Relaxed structures: Fm-3m NbC(100) on Im-3m Li(100)

5 cells of NbC(100) on 4 of Li(100), with [031] along [001]; the film is strained by −1.8% and −1.8% in the plane and +0.6% along its normal. The learned potential PET-MAD placed the film on the substrate, for up to three pairs of terminations. DFT then relaxed up to 6 Å on each side of the interface, with the rest of the substrate held and the rest of the film rigid, and the same atoms of each slab alone.

The interface (30 C, 28 Li and 30 Nb atoms), relaxed in r2SCAN+rVV10:
88
Lattice="6.9478 0 0 0 6.9478 0 0 0 38.4" pbc="T T F"
Li 0.001 0.014 7.439
Li 3.475 0.014 7.439
Li 0.001 3.488 7.439
Li 3.475 3.488 7.439
Li 1.738 1.748 9.289
Li 5.212 1.748 9.289
Li 1.738 5.222 9.289
Li 5.212 5.222 9.289
Li 0 0.004 10.965
Li 3.474 0.004 10.965
Li 0 3.478 10.965
Li 3.474 3.478 10.965
Li 1.737 1.737 12.651
Li 5.211 1.737 12.651
Li 1.737 5.211 12.651
Li 5.211 5.211 12.651
Li 3.549 3.432 14.306
Li 6.862 3.309 14.585
Li 3.663 0.071 14.698
Li 6.809 0.33 15.001
Li 5.12 4.904 16.03
Li 1.641 5.212 15.955
Li 2.164 2.044 16.123
Li 4.902 1.691 17.882
Li 2.153 0.209 18.12
Li 0.615 3.154 18.083
Li 3.439 4.398 18.119
Li 6.392 5.94 18.124
C 4.899 1.686 20.102
C 2.119 0.295 20.177
C 0.724 3.078 20.166
C 3.507 4.465 20.178
C 6.289 5.859 20.179
Nb 0.032 0.998 20.306
Nb 2.812 2.376 20.287
Nb 5.588 3.771 20.297
Nb 1.424 5.16 20.31
Nb 4.208 6.551 20.302
C 0.033 0.993 22.416
C 2.815 2.38 22.414
C 5.593 3.77 22.415
C 1.425 5.161 22.423
C 4.205 6.551 22.415
Nb 2.12 0.298 22.461
Nb 4.896 1.69 22.462
Nb 0.732 3.077 22.461
Nb 3.508 4.464 22.46
Nb 6.288 5.854 22.463
C 2.12 0.298 24.705
Nb 0.036 0.992 24.682
C 4.899 1.687 24.698
Nb 2.815 2.383 24.682
C 0.731 3.076 24.704
Nb 5.595 3.772 24.682
C 3.511 4.466 24.705
Nb 1.425 5.16 24.682
C 6.289 5.856 24.706
Nb 4.204 6.55 24.682
Nb 2.12 0.297 26.934
C 0.036 0.992 26.934
Nb 4.899 1.687 26.934
C 2.815 2.381 26.934
Nb 0.731 3.076 26.934
C 5.594 3.771 26.934
Nb 3.51 4.466 26.934
C 1.426 5.16 26.934
Nb 6.289 5.855 26.934
C 4.205 6.55 26.934
Nb 0.034 0.992 29.136
Nb 2.813 2.381 29.136
Nb 5.593 3.771 29.136
Nb 1.424 5.16 29.136
Nb 4.203 6.55 29.136
C 2.12 0.297 29.194
C 4.899 1.686 29.194
C 0.73 3.076 29.194
C 3.509 4.466 29.194
C 6.288 5.855 29.194
Nb 2.121 0.3 31.277
Nb 4.901 1.69 31.277
Nb 0.732 3.079 31.277
Nb 3.511 4.469 31.277
Nb 6.29 5.858 31.277
C 0.038 0.993 31.51
C 2.817 2.382 31.51
C 5.596 3.772 31.51
C 1.427 5.162 31.51
C 4.206 6.551 31.51

The strained slab of Fm-3m NbC(100) alone (30 C and 30 Nb atoms), relaxed in r2SCAN+rVV10:
60
Lattice="6.9478 0 0 0 6.9478 0 0 0 25.6" pbc="T T F"
C 2.264 0.296 7.155
C 5.043 1.685 7.155
C 0.875 3.075 7.155
C 3.654 4.465 7.155
C 6.433 5.854 7.155
Nb 0.18 0.991 7.335
Nb 2.959 2.381 7.335
Nb 5.738 3.77 7.335
Nb 1.569 5.16 7.335
Nb 4.349 6.549 7.335
C 0.18 0.991 9.41
C 2.959 2.38 9.41
C 5.738 3.77 9.41
C 1.569 5.159 9.41
C 4.349 6.549 9.41
Nb 2.264 0.296 9.496
Nb 5.043 1.685 9.496
Nb 0.875 3.075 9.496
Nb 3.654 4.464 9.496
Nb 6.433 5.854 9.496
C 2.264 0.296 11.72
Nb 0.18 0.991 11.663
C 5.043 1.685 11.72
Nb 2.959 2.38 11.663
C 0.875 3.075 11.72
Nb 5.738 3.77 11.663
C 3.654 4.464 11.72
Nb 1.569 5.159 11.663
C 6.433 5.854 11.72
Nb 4.349 6.549 11.663
Nb 2.265 0.296 13.938
C 0.18 0.991 13.938
Nb 5.044 1.685 13.938
C 2.959 2.38 13.938
Nb 0.875 3.075 13.938
C 5.738 3.77 13.938
Nb 3.654 4.465 13.938
C 1.57 5.159 13.938
Nb 6.433 5.854 13.938
C 4.349 6.549 13.938
Nb 0.178 0.991 16.14
Nb 2.958 2.38 16.14
Nb 5.737 3.77 16.14
Nb 1.568 5.159 16.14
Nb 4.347 6.549 16.14
C 2.264 0.296 16.198
C 5.043 1.685 16.198
C 0.874 3.075 16.198
C 3.653 4.465 16.198
C 6.432 5.854 16.198
Nb 2.266 0.299 18.281
Nb 5.045 1.688 18.281
Nb 0.876 3.078 18.281
Nb 3.655 4.468 18.281
Nb 6.434 5.857 18.281
C 0.182 0.992 18.514
C 2.961 2.381 18.514
C 5.74 3.771 18.514
C 1.572 5.16 18.514
C 4.351 6.55 18.514
